Relaxed crystal structures

Nd2CoAlO6 (R-3), relaxed in r2SCAN+U:
{"group": "R-3", "cell": {"a": 5.358, "c": 12.859}, "sites": [["Nd", "6c", 0, 0, 0.2496], ["Co", "3a", 0, 0, 0], ["Al", "3b", 0, 0, 0.5], ["O", "18f", 0.5531, -0.0025, 0.2495]]}

LaCo3O6 (C2/m), relaxed in r2SCAN+U:
{"group": "C2/m", "cell": {"a": 4.897, "b": 8.479, "c": 5.813, "beta": 106.2}, "sites": [["La", "2c", 0, 0, 0.5], ["Co", "2b", 0, 0.5, 0], ["Co", "4g", 0, 0.1679, 0], ["O", "4i", 0.2261, 0, 0.1787], ["O", "8j", 0.2262, 0.3332, 0.1801]]}

Sm2CoAlO6 (R-3), relaxed in r2SCAN+U:
{"group": "R-3", "cell": {"a": 5.327, "c": 12.704}, "sites": [["Sm", "6c", 0, 0, 0.2494], ["Co", "3a", 0, 0, 0], ["Al", "3b", 0, 0, 0.5], ["O", "18f", 0.5626, -0.0023, 0.2496]]}

Pr2CoGaO6 (R-3), relaxed in r2SCAN+U:
{"group": "R-3", "cell": {"a": 5.458, "c": 13.019}, "sites": [["Pr", "6c", 0, 0, 0.2491], ["Co", "3a", 0, 0, 0], ["Ga", "3b", 0, 0, 0.5], ["O", "18f", 0.5619, 0.0044, 0.2506]]}

Nd2CoGaO6 (R-3), no spin, relaxed in r2SCAN+U:
{"group": "R-3", "cell": {"a": 5.442, "c": 12.927}, "sites": [["Nd", "6c", 0, 0, 0.2488], ["Co", "3a", 0, 0, 0], ["Ga", "3b", 0, 0, 0.5], ["O", "18f", 0.5676, 0.0045, 0.2505]]}

La2CoGaO6 (R-3), no spin, relaxed in r2SCAN+U:
{"group": "R-3", "cell": {"a": 5.466, "c": 13.174}, "sites": [["La", "6c", 0, 0, 0.2495], ["Co", "3a", 0, 0, 0], ["Ga", "3b", 0, 0, 0.5], ["O", "18f", 0.5553, 0.0041, 0.2507]]}

Sm2CoAlO6 (P21/c), relaxed in r2SCAN+U:
{"group": "P2_1/n", "cell": {"a": 5.287, "b": 5.308, "c": 7.474, "beta": 90.07}, "sites": [["Sm", "4e", 0.9916, 0.0373, 0.2503], ["Co", "2b", 0.5, 0, 0], ["Al", "2c", 0, 0.5, 0], ["O", "4e", 0.0719, 0.4886, 0.2482], ["O", "4e", 0.7195, 0.2838, 0.0384], ["O", "4e", 0.7161, 0.2807, 0.4612]]}

Nd2CoAlO6 (P21/c), relaxed in r2SCAN+U:
{"group": "P2_1/n", "cell": {"a": 5.358, "b": 5.297, "c": 7.506, "beta": 90.04}, "sites": [["Nd", "4e", 0.9952, 0.0143, 0.2505], ["Co", "2b", 0.5, 0, 0], ["Al", "2c", 0, 0.5, 0], ["O", "4e", 0.0627, 0.4961, 0.2484], ["O", "4e", 0.7378, 0.2654, 0.0337], ["O", "4e", 0.7346, 0.2628, 0.4662]]}

Nd2CoAlO6 (P21/m), relaxed in r2SCAN+U:
{"group": "P2_1/m", "cell": {"a": 5.304, "b": 7.495, "c": 5.364, "beta": 90.01}, "sites": [["Nd", "2e", 0.0136, 0.25, 0.9909], ["Nd", "2e", 0.5159, 0.25, 0.5011], ["Co", "2c", 0, 0, 0.5], ["Al", "2b", 0.5, 0, 0], ["O", "2e", 0.4984, 0.25, 0.0568], ["O", "2e", 0.9911, 0.25, 0.4278], ["O", "4f", 0.2658, 0.035, 0.7366], ["O", "4f", 0.7627, 0.0327, 0.7647]]}
